Relaxed structures: Pbam Ru5Si3(010) on R-3m Sb(01-15)

6 cells of Ru5Si3(010) on 4 of Sb(01-15), with [102] along [3-411]; the film is strained by +3.4% and −3.0% in the plane and +0.1% along its normal. The learned potential PET-MAD placed the film on the substrate, for up to three pairs of terminations. DFT then relaxed up to 6 Å on each side of the interface, with the rest of the substrate held and the rest of the film rigid, and the same atoms of each slab alone.

The strained slab of Pbam Ru5Si3(010) alone (90 Ru and 54 Si atoms), relaxed in r2SCAN+rVV10:
144
Lattice="-6.4945 7.3031 0 -10.8241 -7.3031 0 0 0 26.88" pbc="T T F"
Ru -7.997 -4.41 6.884
Ru -11.966 -3.193 6.884
Si -7.275 -1.993 6.891
Si -11.244 -0.776 6.891
Ru -2.585 -0.758 6.884
Si -15.212 0.442 6.891
Ru -6.554 0.459 6.884
Ru -10.522 1.676 6.884
Si -1.863 1.659 6.891
Si -5.832 2.876 6.891
Si -9.8 4.093 6.891
Ru -5.11 5.328 6.884
Ru -10.288 -4.851 7.674
Ru -4.876 -1.2 7.674
Ru -8.845 0.017 7.674
Ru -12.813 1.235 7.674
Ru -3.432 3.669 7.674
Ru -7.401 4.886 7.673
Ru -5.577 -3.535 7.979
Ru -9.546 -2.318 7.979
Ru -13.514 -1.1 7.979
Ru -0.165 0.117 7.979
Ru -4.134 1.334 7.979
Ru -8.102 2.551 7.979
Si -7.83 -3.852 9.134
Si -11.799 -2.635 9.134
Si -15.768 -1.418 9.134
Si -2.418 -0.201 9.134
Si -6.387 1.016 9.134
Si -10.356 2.234 9.134
Ru -12.508 -5.035 9.252
Ru -7.096 -1.383 9.252
Ru -11.065 -0.166 9.252
Ru -15.034 1.051 9.252
Ru -5.653 3.486 9.252
Ru -9.622 4.703 9.252
Ru -10.051 -4.059 10.223
Ru -14.02 -2.841 10.223
Ru -4.639 -0.407 10.223
Ru -8.608 0.81 10.223
Ru -12.576 2.027 10.223
Ru -7.165 5.679 10.223
Si -10.784 -6.519 10.263
Si -5.372 -2.868 10.263
Si -9.341 -1.651 10.263
Si -13.31 -0.433 10.263
Si -3.929 2.001 10.263
Si -7.898 3.218 10.263
Ru -7.582 -3.017 11.394
Ru -11.55 -1.8 11.394
Ru -15.519 -0.582 11.394
Ru -2.17 0.635 11.394
Ru -6.138 1.852 11.394
Ru -10.107 3.069 11.394
Si -8.26 -5.325 11.641
Si -12.229 -4.108 11.641
Si -2.848 -1.674 11.641
Si -6.816 -0.456 11.641
Si -10.785 0.761 11.641
Si -5.373 4.412 11.641
Ru -10.549 -5.734 12.488
Ru -5.137 -2.083 12.488
Ru -9.106 -0.866 12.488
Ru -13.075 0.351 12.488
Ru -3.694 2.786 12.488
Ru -7.663 4.003 12.488
Ru -9.828 -3.301 12.95
Ru -13.797 -2.084 12.95
Ru -4.416 0.35 12.95
Ru -8.385 1.567 12.95
Ru -12.354 2.784 12.95
Ru -6.942 6.436 12.95
Si -7.549 -2.922 13.871
Si -11.518 -1.705 13.871
Si -15.486 -0.488 13.871
Si -2.137 0.729 13.871
Si -6.105 1.947 13.871
Si -10.074 3.164 13.871
Ru -8.307 -5.475 14.078
Ru -12.276 -4.258 14.078
Ru -2.895 -1.824 14.078
Ru -6.864 -0.607 14.078
Ru -10.832 0.611 14.078
Ru -5.42 4.262 14.078
Ru -10.77 -6.488 15.148
Si -10.054 -4.064 15.141
Si -14.023 -2.847 15.141
Ru -5.358 -2.837 15.148
Ru -9.327 -1.619 15.148
Ru -13.296 -0.402 15.148
Si -4.642 -0.412 15.141
Si -8.611 0.805 15.141
Si -12.58 2.022 15.141
Ru -3.915 2.032 15.148
Ru -7.884 3.249 15.148
Si -7.168 5.674 15.141
Ru -7.832 -3.865 16.234
Ru -11.801 -2.648 16.234
Ru -15.77 -1.431 16.234
Ru -2.42 -0.214 16.234
Ru -6.389 1.004 16.234
Ru -10.358 2.221 16.234
Si -12.57 -5.216 16.536
Si -7.158 -1.564 16.536
Si -11.127 -0.347 16.536
Si -15.096 0.87 16.536
Si -5.715 3.304 16.536
Si -9.684 4.522 16.536
Ru -10.275 -4.788 17.355
Ru -4.863 -1.137 17.355
Ru -8.832 0.08 17.355
Ru -12.801 1.297 17.355
Ru -3.42 3.732 17.355
Ru -7.389 4.949 17.355
Ru -5.575 -3.561 17.761
Ru -9.544 -2.343 17.761
Ru -13.513 -1.126 17.761
Ru -0.163 0.091 17.761
Ru -4.132 1.308 17.761
Ru -8.101 2.525 17.761
Si -7.877 -4.049 18.678
Si -11.846 -2.832 18.678
Si -15.815 -1.615 18.678
Si -2.465 -0.398 18.678
Si -6.434 0.82 18.678
Si -10.403 2.037 18.678
Ru -12.536 -5.136 19.035
Ru -7.123 -1.484 19.035
Ru -11.092 -0.267 19.035
Ru -15.061 0.95 19.035
Ru -5.68 3.385 19.035
Ru -9.649 4.602 19.035
Ru -9.993 -3.918 19.91
Ru -13.962 -2.7 19.91
Ru -4.581 -0.266 19.91
Ru -8.55 0.951 19.91
Ru -12.519 2.168 19.91
Ru -7.107 5.82 19.91
Si -10.738 -6.358 19.956
Si -5.326 -2.706 19.956
Si -9.295 -1.489 19.956
Si -13.264 -0.272 19.956
Si -3.883 2.162 19.956
Si -7.852 3.379 19.956

The interface (90 Ru, 48 Sb and 54 Si atoms), relaxed in r2SCAN+rVV10:
192
Lattice="-6.4945 7.3031 0 -10.8241 -7.3031 0 0 0 38.4" pbc="T T F"
Sb -10.822 -4.027 6.931
Sb -6.492 -4.027 6.931
Sb -8.657 3.276 6.931
Sb -4.328 3.276 6.931
Sb -8.658 -5.807 7.641
Sb -10.822 1.497 7.641
Sb -6.493 1.497 7.641
Sb -2.163 1.497 7.641
Sb -12.994 -0.974 8.752
Sb -8.664 -0.974 8.752
Sb -4.334 -0.974 8.752
Sb -6.499 6.329 8.752
Sb -10.828 -2.747 9.493
Sb -6.498 -2.747 9.493
Sb -8.663 4.556 9.493
Sb -4.333 4.556 9.493
Sb -8.666 -5.127 10.511
Sb -10.831 2.176 10.511
Sb -6.501 2.176 10.511
Sb -2.171 2.176 10.511
Sb -10.83 -6.914 11.292
Sb -12.995 0.389 11.292
Sb -8.665 0.389 11.292
Sb -4.336 0.389 11.292
Sb -10.8 -1.823 12.545
Sb -6.571 -1.882 12.633
Sb -15.09 -1.886 12.703
Sb -8.66 5.506 12.769
Sb -8.673 -3.676 13.267
Sb -6.51 3.669 13.274
Sb -12.877 -3.687 13.369
Sb -10.792 3.683 13.415
Sb -13.17 1.324 14.235
Sb -8.618 1.516 14.173
Sb -10.854 -6.258 14.487
Sb -4.467 1.493 14.601
Sb -10.784 -0.186 14.953
Sb -15.022 -0.626 15.405
Sb -6.55 -0.309 15.573
Sb -2.417 -0.314 15.579
Sb -4.751 -2.557 16.167
Sb -12.51 -2.467 16.152
Sb -9.127 -2.262 16.737
Sb -7.476 4.536 16.804
Sb -12.786 2.304 16.892
Sb -3.99 3.22 16.867
Sb -10.591 -5.034 16.991
Sb -8.776 1.692 17.14
Ru -3.059 -1.473 18.083
Ru -7.138 -0.113 18.226
Ru -12.672 -4.175 18.336
Si -15.676 -0.347 18.316
Ru -8.392 -4.863 18.42
Si -11.73 -1.241 18.405
Si -2.331 0.842 18.425
Ru -11.031 1.127 18.422
Ru -5.501 4.471 18.506
Si -6.21 2.107 18.561
Si -10.447 3.598 18.645
Si -7.39 -2.564 18.675
Ru -9.539 -1.469 19.249
Si -4.817 -0.04 19.152
Ru -8.106 3.488 19.221
Ru -10.855 -6.23 19.289
Ru -13.548 -0.081 19.306
Si -14.191 -2.664 19.697
Ru -4.113 2.129 19.713
Si -10.291 -3.967 19.839
Ru -5.4 -2.2 19.759
Si -7.323 5.687 19.763
Si -8.961 0.768 19.881
Si -12.805 2.088 19.862
Ru -11.953 -2.323 20.479
Ru -15.919 -1.05 20.587
Ru -2.357 0.03 20.58
Ru -7.877 -3.464 20.721
Ru -6.735 1.403 20.662
Ru -10.47 2.605 20.698
Ru -12.561 -4.793 21.033
Ru -7.46 -0.968 21.04
Ru -11.221 0.131 21.025
Ru -15.184 1.412 21.027
Ru -9.549 4.977 21.032
Ru -5.9 3.825 21.056
Si -13.526 -0.278 21.806
Si -10.918 -6.335 21.93
Ru -4.813 -0.159 21.859
Si -9.61 -1.439 21.969
Si -8.052 3.371 21.992
Ru -14.184 -2.614 22.123
Si -5.546 -2.628 22.068
Si -4.102 2.222 22.076
Ru -10.197 -3.731 22.21
Ru -12.729 2.321 22.233
Ru -8.825 1.132 22.283
Ru -7.262 5.999 22.269
Ru -2.377 0.905 23.244
Si -8.478 -5.176 23.268
Si -12.433 -3.969 23.256
Ru -7.721 -2.729 23.292
Ru -11.755 -1.53 23.256
Si -3.09 -1.501 23.252
Ru -15.605 -0.313 23.251
Si -6.966 -0.323 23.259
Si -11.029 0.869 23.287
Ru -6.256 2.088 23.271
Ru -10.285 3.382 23.278
Si -5.534 4.539 23.277
Ru -10.681 -5.367 24.348
Ru -5.269 -1.715 24.348
Ru -9.237 -0.498 24.348
Ru -13.206 0.719 24.348
Ru -3.825 3.153 24.348
Ru -7.794 4.371 24.348
Si -9.92 -2.814 24.553
Si -13.889 -1.597 24.553
Si -4.508 0.838 24.553
Si -8.477 2.055 24.553
Si -12.446 3.272 24.553
Si -7.034 6.923 24.553
Ru -8.233 -4.413 25.473
Ru -12.201 -3.196 25.473
Ru -2.821 -0.761 25.473
Ru -6.789 0.456 25.473
Ru -10.758 1.673 25.473
Ru -5.346 5.324 25.473
Ru -7.512 -1.98 25.935
Ru -11.481 -0.763 25.935
Ru -15.45 0.454 25.935
Ru -2.1 1.672 25.935
Ru -6.069 2.889 25.935
Ru -10.037 4.106 25.935
Si -10.644 -5.252 26.856
Si -5.232 -1.601 26.856
Si -9.201 -0.383 26.856
Si -13.17 0.834 26.856
Si -3.789 3.268 26.856
Si -7.758 4.485 26.856
Ru -9.961 -2.942 27.014
Ru -13.929 -1.725 27.014
Ru -4.548 0.71 27.014
Ru -8.517 1.927 27.014
Ru -12.486 3.144 27.014
Ru -7.074 6.795 27.014
Si -7.742 -2.762 28.148
Si -11.711 -1.545 28.148
Si -15.68 -0.327 28.148
Si -2.33 0.89 28.148
Si -6.299 2.107 28.148
Si -10.268 3.324 28.148
Ru -8.455 -5.163 28.22
Ru -12.424 -3.946 28.22
Ru -3.043 -1.511 28.22
Ru -7.012 -0.294 28.22
Ru -10.981 0.923 28.22
Ru -5.569 4.574 28.22
Ru -10.922 -6.18 29.188
Ru -5.511 -2.529 29.188
Ru -9.479 -1.311 29.188
Ru -13.448 -0.094 29.188
Ru -4.067 2.34 29.188
Ru -8.036 3.557 29.188
Si -10.209 -3.769 29.282
Si -14.178 -2.552 29.282
Si -4.797 -0.118 29.282
Si -8.766 1.099 29.282
Si -12.735 2.317 29.282
Si -7.323 5.968 29.282
Ru -7.939 -3.414 30.441
Ru -11.908 -2.196 30.441
Ru -15.877 -0.979 30.441
Ru -2.527 0.238 30.441
Ru -6.496 1.455 30.441
Ru -10.465 2.672 30.441
Ru -12.657 -4.733 30.857
Ru -7.245 -1.082 30.857
Ru -11.214 0.136 30.857
Ru -15.183 1.353 30.857
Ru -5.802 3.787 30.857
Ru -9.771 5.004 30.857
Si -11.112 -6.849 31.518
Ru -10.379 -4.357 31.508
Si -5.7 -3.197 31.518
Ru -14.348 -3.139 31.508
Si -9.669 -1.98 31.518
Si -13.638 -0.763 31.518
Ru -4.967 -0.705 31.508
Ru -8.935 0.512 31.508
Ru -12.904 1.729 31.508
Si -4.257 1.671 31.518
Si -8.226 2.888 31.518
Ru -7.492 5.381 31.508

The strained slab of Pbam Ru5Si3(010) alone (90 Ru and 54 Si atoms), relaxed in r2SCAN+rVV10:
144
Lattice="-6.4945 7.3031 0 -10.8241 -7.3031 0 0 0 26.88" pbc="T T F"
Si -7.555 -2.714 6.922
Si -11.722 -1.414 6.928
Si -15.493 -0.279 6.922
Si -2.34 1.02 6.928
Si -6.112 2.155 6.922
Si -10.279 3.455 6.928
Ru -8.489 -5.036 6.962
Ru -12.192 -3.87 6.972
Ru -2.811 -1.436 6.972
Ru -7.046 -0.168 6.962
Ru -10.749 0.999 6.972
Ru -5.603 4.701 6.962
Si -14.117 -2.558 7.814
Si -4.736 -0.123 7.814
Si -12.674 2.311 7.814
Ru -5.41 -2.408 7.886
Ru -13.348 0.026 7.886
Ru -3.967 2.46 7.886
Ru -11.057 -6.853 8.013
Ru -9.614 -1.984 8.013
Ru -8.171 2.884 8.014
Si -10.323 -4.408 8.271
Si -8.88 0.461 8.271
Si -7.437 5.33 8.271
Ru -7.679 -3.601 9.122
Ru -12.105 -2.237 9.123
Ru -15.617 -1.167 9.122
Ru -2.724 0.198 9.123
Ru -6.236 1.267 9.122
Ru -10.662 2.632 9.123
Ru -12.526 -4.786 9.462
Ru -7.274 -1.086 9.46
Ru -11.083 0.083 9.462
Ru -15.211 1.348 9.46
Ru -5.83 3.782 9.46
Ru -9.639 4.951 9.462
Si -5.525 -2.78 10.335
Si -13.462 -0.346 10.335
Si -4.081 2.089 10.335
Si -10.894 -6.287 10.451
Ru -10.129 -3.708 10.516
Si -9.451 -1.419 10.451
Ru -8.686 1.16 10.517
Si -8.008 3.45 10.451
Ru -7.242 6.029 10.517
Ru -14.161 -2.721 10.648
Ru -4.781 -0.287 10.647
Ru -12.718 2.148 10.648
Si -8.479 -5.214 11.691
Si -12.318 -4.04 11.695
Ru -7.673 -2.804 11.719
Ru -11.677 -1.575 11.719
Si -2.938 -1.605 11.695
Ru -15.61 -0.369 11.719
Si -7.036 -0.345 11.691
Si -10.875 0.829 11.695
Ru -2.296 0.859 11.719
Ru -6.229 2.065 11.719
Ru -10.233 3.294 11.719
Si -5.593 4.524 11.691
Ru -10.637 -5.43 12.775
Ru -5.225 -1.779 12.775
Ru -9.194 -0.561 12.775
Ru -13.163 0.656 12.775
Ru -3.782 3.09 12.775
Ru -7.75 4.307 12.775
Si -9.876 -2.877 12.98
Si -13.845 -1.66 12.98
Si -4.464 0.774 12.98
Si -8.433 1.991 12.98
Si -12.402 3.209 12.98
Si -6.99 6.86 12.98
Ru -8.189 -4.476 13.9
Ru -12.158 -3.259 13.9
Ru -2.777 -0.825 13.9
Ru -6.746 0.392 13.9
Ru -10.715 1.61 13.9
Ru -5.303 5.261 13.9
Ru -7.468 -2.043 14.362
Ru -11.437 -0.826 14.362
Ru -15.406 0.391 14.362
Ru -2.056 1.608 14.362
Ru -6.025 2.826 14.362
Ru -9.994 4.043 14.362
Si -10.601 -5.315 15.283
Si -5.188 -1.664 15.283
Si -9.157 -0.447 15.283
Si -13.126 0.77 15.283
Si -3.745 3.205 15.283
Si -7.714 4.422 15.283
Ru -9.917 -3.005 15.441
Ru -13.886 -1.788 15.441
Ru -4.505 0.646 15.441
Ru -8.474 1.863 15.441
Ru -12.443 3.081 15.441
Ru -7.03 6.732 15.441
Ru -8.412 -5.226 16.646
Ru -12.381 -4.009 16.646
Si -7.698 -2.825 16.574
Si -11.667 -1.608 16.574
Ru -3 -1.575 16.646
Si -15.636 -0.391 16.574
Ru -6.968 -0.358 16.646
Si -2.286 0.826 16.574
Ru -10.937 0.86 16.646
Si -6.255 2.044 16.574
Si -10.224 3.261 16.574
Ru -5.525 4.511 16.646
Ru -10.879 -6.243 17.614
Ru -5.467 -2.592 17.614
Ru -9.436 -1.375 17.614
Ru -13.405 -0.158 17.614
Ru -4.024 2.277 17.614
Ru -7.992 3.494 17.614
Si -10.166 -3.833 17.709
Si -14.134 -2.615 17.709
Si -4.754 -0.181 17.709
Si -8.723 1.036 17.709
Si -12.691 2.253 17.709
Si -7.279 5.905 17.709
Ru -7.895 -3.477 18.868
Ru -11.864 -2.26 18.868
Ru -15.833 -1.042 18.868
Ru -2.483 0.175 18.868
Ru -6.452 1.392 18.868
Ru -10.421 2.609 18.868
Ru -12.614 -4.797 19.284
Ru -7.202 -1.145 19.284
Ru -11.17 0.072 19.284
Ru -15.139 1.289 19.284
Ru -5.758 3.724 19.284
Ru -9.727 4.941 19.284
Si -11.069 -6.912 19.944
Ru -10.335 -4.42 19.934
Si -5.657 -3.261 19.944
Ru -14.304 -3.203 19.934
Si -9.626 -2.044 19.944
Si -13.594 -0.826 19.944
Ru -4.923 -0.768 19.934
Ru -8.892 0.449 19.934
Si -4.213 1.608 19.944
Ru -12.861 1.666 19.934
Si -8.182 2.825 19.944
Ru -7.449 5.318 19.934

The interface (90 Ru, 48 Sb and 54 Si atoms), relaxed in r2SCAN+rVV10:
192
Lattice="-6.4945 7.3031 0 -10.8241 -7.3031 0 0 0 38.4" pbc="T T F"
Sb -10.822 -4.027 6.805
Sb -6.492 -4.027 6.805
Sb -8.657 3.276 6.805
Sb -4.328 3.276 6.805
Sb -8.658 -5.807 7.515
Sb -10.822 1.497 7.515
Sb -6.493 1.497 7.515
Sb -2.163 1.497 7.515
Sb -12.994 -0.974 8.625
Sb -8.664 -0.974 8.625
Sb -4.334 -0.974 8.625
Sb -6.499 6.329 8.625
Sb -10.828 -2.747 9.367
Sb -6.498 -2.747 9.367
Sb -8.663 4.556 9.367
Sb -4.333 4.556 9.367
Sb -8.666 -5.127 10.385
Sb -10.831 2.176 10.385
Sb -6.501 2.176 10.385
Sb -2.171 2.176 10.385
Sb -10.83 -6.914 11.165
Sb -12.995 0.389 11.165
Sb -8.665 0.389 11.165
Sb -4.336 0.389 11.165
Sb -15.129 -1.96 12.454
Sb -10.88 -1.881 12.518
Sb -6.621 -1.803 12.526
Sb -8.684 5.425 12.574
Sb -12.935 -3.763 13.149
Sb -10.964 3.729 13.1
Sb -8.706 -3.616 13.223
Sb -6.449 3.532 13.316
Sb -13.045 1.444 14.05
Sb -10.812 -6.127 14.154
Sb -4.627 1.161 14.538
Sb -9.04 1.745 14.649
Sb -14.999 -0.476 14.889
Sb -2.159 -0.5 15.159
Sb -11.011 -0.037 15.714
Sb -7.031 -0.045 15.733
Sb -6.322 4.923 15.968
Sb -12.41 -3.101 16.191
Sb -9.252 -2.245 16.605
Sb -5.46 -2.443 16.894
Sb -13.147 2.056 16.926
Sb -4.09 2.612 16.94
Sb -8.588 3.532 16.883
Sb -10.789 -5.703 17.031
Ru -7.28 -0.948 18.337
Ru -12.777 -4.838 18.428
Si -12.099 -1.846 18.445
Ru -11.415 0.515 18.362
Ru -5.742 3.987 18.404
Si -2.663 0.152 18.504
Si -6.621 1.404 18.453
Ru -8.739 -5.766 18.587
Si -8.105 -3.382 18.632
Ru -3.396 -2.205 18.589
Si -15.913 -0.968 18.552
Si -10.593 2.717 18.644
Ru -9.876 -1.879 19.366
Si -9.118 0.505 19.382
Ru -8.265 2.855 19.435
Ru -5.906 -3.168 19.542
Si -14.455 -3.093 19.541
Si -5.115 -0.671 19.48
Ru -0.373 0.381 19.534
Ru -4.462 1.645 19.503
Si -7.609 5.383 19.503
Si -10.507 -4.3 19.561
Ru -13.793 -0.684 19.637
Si -13.024 1.762 19.713
Ru -12.278 -2.985 20.56
Ru -6.915 0.617 20.676
Ru -8.316 -4.168 20.812
Ru -2.898 -0.551 20.762
Ru -10.813 1.873 20.778
Ru -5.444 5.469 20.755
Si -7.651 -1.828 20.868
Si -11.609 -0.685 20.938
Si -15.614 0.525 20.943
Si -2.206 1.767 20.858
Si -6.157 2.939 20.905
Si -10.148 4.202 20.924
Ru -5.347 -1.494 21.735
Ru -9.331 -0.277 21.696
Ru -7.887 4.569 21.739
Ru -10.794 -5.136 21.759
Ru -3.852 3.349 21.753
Ru -13.288 0.945 21.851
Ru -10.094 -2.672 22.243
Ru -13.983 -1.498 22.248
Ru -0.645 -0.281 22.25
Ru -4.654 0.951 22.237
Ru -6.04 -3.914 22.275
Ru -8.562 2.155 22.251
Si -12.319 -3.054 23.163
Si -6.881 0.628 23.232
Si -8.332 -4.223 23.277
Ru -7.584 -1.706 23.343
Si -2.919 -0.583 23.26
Si -10.836 1.853 23.275
Si -5.428 5.514 23.252
Ru -11.544 -0.468 23.383
Ru -15.516 0.737 23.368
Ru -2.172 1.92 23.368
Ru -6.118 3.181 23.352
Ru -10.094 4.388 23.372
Si -11.246 -6.779 24.45
Ru -10.523 -4.345 24.451
Ru -14.492 -3.128 24.451
Si -5.834 -3.127 24.45
Si -9.803 -1.91 24.45
Si -13.772 -0.693 24.45
Ru -5.111 -0.693 24.451
Ru -9.08 0.524 24.451
Ru -13.049 1.741 24.451
Si -4.391 1.741 24.45
Si -8.36 2.959 24.45
Ru -7.637 5.392 24.451
Ru -8.058 -3.318 25.541
Ru -12.027 -2.101 25.541
Ru -15.996 -0.883 25.541
Ru -2.646 0.334 25.541
Ru -6.615 1.551 25.541
Ru -10.584 2.768 25.541
Si -8.741 -5.634 25.746
Si -12.71 -4.416 25.746
Si -3.329 -1.982 25.746
Si -7.297 -0.765 25.746
Si -11.266 0.452 25.746
Si -5.854 4.104 25.746
Ru -11.022 -6.015 26.666
Ru -5.61 -2.364 26.666
Ru -9.579 -1.147 26.666
Ru -13.548 0.071 26.666
Ru -4.167 2.505 26.666
Ru -8.136 3.722 26.666
Ru -10.302 -3.591 27.122
Ru -14.271 -2.374 27.122
Ru -4.89 0.061 27.122
Ru -8.859 1.278 27.122
Ru -12.828 2.495 27.122
Ru -7.416 6.147 27.122
Si -8.025 -3.203 28.039
Si -11.994 -1.986 28.039
Si -15.963 -0.769 28.039
Si -2.613 0.448 28.039
Si -6.582 1.665 28.039
Si -10.551 2.882 28.039
Ru -8.774 -5.736 28.302
Ru -12.743 -4.518 28.302
Ru -3.362 -2.084 28.302
Ru -7.331 -0.867 28.302
Ru -11.299 0.35 28.302
Ru -5.887 4.002 28.302
Ru -11.258 -6.797 29.284
Si -10.539 -4.399 29.302
Ru -5.846 -3.146 29.284
Ru -9.815 -1.929 29.284
Ru -13.784 -0.712 29.284
Si -5.127 -0.748 29.302
Si -9.096 0.47 29.302
Si -13.065 1.687 29.302
Ru -4.403 1.723 29.284
Ru -8.372 2.94 29.284
Si -3.684 4.121 29.302
Si -7.653 5.338 29.302
Ru -8.278 -4.055 30.545
Ru -12.247 -2.838 30.545
Ru -2.866 -0.403 30.545
Ru -6.835 0.814 30.545
Ru -10.804 2.031 30.545
Ru -5.392 5.683 30.545
Si -7.592 -1.732 30.669
Si -11.561 -0.515 30.669
Si -15.53 0.702 30.669
Si -2.18 1.919 30.669
Si -6.149 3.137 30.669
Si -10.118 4.354 30.669
Ru -10.75 -5.083 31.52
Ru -5.338 -1.431 31.52
Ru -9.307 -0.214 31.52
Ru -13.275 1.003 31.52
Ru -3.894 3.438 31.52
Ru -7.863 4.655 31.52
Ru -6.038 -3.825 31.72
Ru -10.007 -2.608 31.72
Ru -13.976 -1.391 31.72
Ru -0.626 -0.174 31.72
Ru -4.595 1.043 31.72
Ru -8.564 2.261 31.72

The strained slab of Pbam Ru5Si3(010) alone (90 Ru and 54 Si atoms), relaxed in r2SCAN+rVV10:
144
Lattice="-6.4945 7.3031 0 -10.8241 -7.3031 0 0 0 26.88" pbc="T T F"
Si -8.158 -3.434 6.827
Si -12.127 -2.216 6.827
Si -16.096 -0.999 6.827
Si -2.746 0.218 6.827
Si -6.715 1.435 6.827
Si -10.684 2.652 6.827
Ru -8.879 -5.891 6.927
Ru -12.848 -4.674 6.927
Ru -3.467 -2.24 6.927
Ru -7.435 -1.023 6.927
Ru -11.404 0.195 6.927
Ru -5.992 3.846 6.927
Si -10.609 -4.445 7.822
Si -5.197 -0.794 7.822
Si -9.166 0.424 7.822
Si -13.135 1.641 7.822
Si -3.754 4.075 7.822
Si -7.723 5.292 7.822
Ru -5.938 -3.271 7.89
Ru -9.907 -2.054 7.889
Ru -13.876 -0.836 7.89
Ru -0.526 0.381 7.889
Ru -4.495 1.598 7.889
Ru -8.464 2.815 7.89
Ru -8.39 -4.238 9.086
Ru -12.359 -3.021 9.086
Ru -2.978 -0.586 9.086
Ru -6.947 0.631 9.086
Ru -10.915 1.848 9.086
Ru -5.503 5.499 9.086
Si -7.704 -1.902 9.184
Si -11.673 -0.685 9.184
Si -15.642 0.532 9.184
Si -2.292 1.749 9.184
Si -6.261 2.966 9.184
Si -10.23 4.184 9.184
Ru -10.852 -5.23 10.085
Ru -5.44 -1.579 10.085
Ru -9.409 -0.361 10.085
Ru -13.378 0.856 10.085
Ru -3.997 3.29 10.085
Ru -7.966 4.507 10.085
Ru -6.155 -4.009 10.543
Ru -10.124 -2.792 10.543
Ru -14.092 -1.574 10.543
Ru -0.743 -0.357 10.544
Ru -4.712 0.86 10.544
Ru -8.68 2.077 10.544
Si -8.422 -4.352 11.566
Si -12.391 -3.135 11.566
Si -3.01 -0.7 11.566
Si -6.979 0.517 11.566
Si -10.948 1.734 11.566
Si -5.536 5.386 11.566
Ru -7.67 -1.81 11.673
Ru -11.639 -0.592 11.673
Ru -15.608 0.625 11.673
Ru -2.258 1.842 11.673
Ru -6.227 3.059 11.673
Ru -10.196 4.276 11.673
Ru -10.617 -4.45 12.761
Si -5.927 -3.232 12.76
Si -9.896 -2.015 12.76
Si -13.865 -0.798 12.76
Ru -5.205 -0.798 12.761
Ru -9.174 0.419 12.761
Si -0.515 0.42 12.76
Ru -13.143 1.636 12.761
Si -4.484 1.637 12.76
Si -8.453 2.854 12.76
Ru -3.761 4.071 12.761
Ru -7.73 5.288 12.761
Ru -8.151 -3.422 13.851
Ru -12.12 -2.205 13.851
Ru -16.089 -0.988 13.851
Ru -2.739 0.229 13.851
Ru -6.708 1.446 13.851
Ru -10.677 2.663 13.851
Si -8.834 -5.738 14.056
Si -12.803 -4.521 14.056
Si -3.422 -2.087 14.056
Si -7.391 -0.87 14.056
Si -11.36 0.348 14.056
Si -5.948 3.999 14.056
Ru -11.116 -6.12 14.976
Ru -5.704 -2.469 14.976
Ru -9.672 -1.251 14.976
Ru -13.641 -0.034 14.976
Ru -4.26 2.4 14.976
Ru -8.229 3.617 14.976
Ru -10.395 -3.695 15.431
Ru -14.364 -2.478 15.431
Ru -4.983 -0.044 15.431
Ru -8.952 1.173 15.431
Ru -12.921 2.39 15.431
Ru -7.509 6.042 15.431
Si -8.118 -3.308 16.349
Si -12.087 -2.091 16.349
Si -16.056 -0.874 16.349
Si -2.706 0.343 16.349
Si -6.675 1.561 16.349
Si -10.644 2.778 16.349
Ru -8.867 -5.84 16.612
Ru -12.836 -4.623 16.612
Ru -3.455 -2.189 16.612
Ru -7.424 -0.972 16.612
Ru -11.393 0.246 16.612
Ru -5.981 3.897 16.612
Si -10.633 -4.504 17.611
Ru -5.94 -3.251 17.594
Ru -9.908 -2.033 17.594
Si -5.221 -0.852 17.611
Ru -13.877 -0.816 17.594
Si -9.19 0.365 17.611
Ru -0.527 0.401 17.594
Si -13.158 1.582 17.611
Ru -4.496 1.618 17.594
Ru -8.465 2.835 17.594
Si -3.777 4.016 17.611
Si -7.746 5.234 17.611
Ru -8.371 -4.16 18.855
Ru -12.34 -2.942 18.855
Ru -2.959 -0.508 18.855
Ru -6.928 0.709 18.855
Ru -10.897 1.926 18.855
Ru -5.485 5.578 18.855
Si -7.686 -1.837 18.979
Si -11.654 -0.62 18.979
Si -15.623 0.598 18.979
Si -2.273 1.815 18.979
Si -6.242 3.032 18.979
Si -10.211 4.249 18.979
Ru -10.843 -5.187 19.829
Ru -5.431 -1.536 19.829
Ru -9.4 -0.319 19.829
Ru -13.369 0.899 19.829
Ru -3.988 3.333 19.829
Ru -7.957 4.55 19.829
Ru -6.131 -3.93 20.03
Ru -10.1 -2.713 20.03
Ru -14.069 -1.496 20.03
Ru -0.719 -0.278 20.03
Ru -4.688 0.939 20.03
Ru -8.657 2.156 20.03
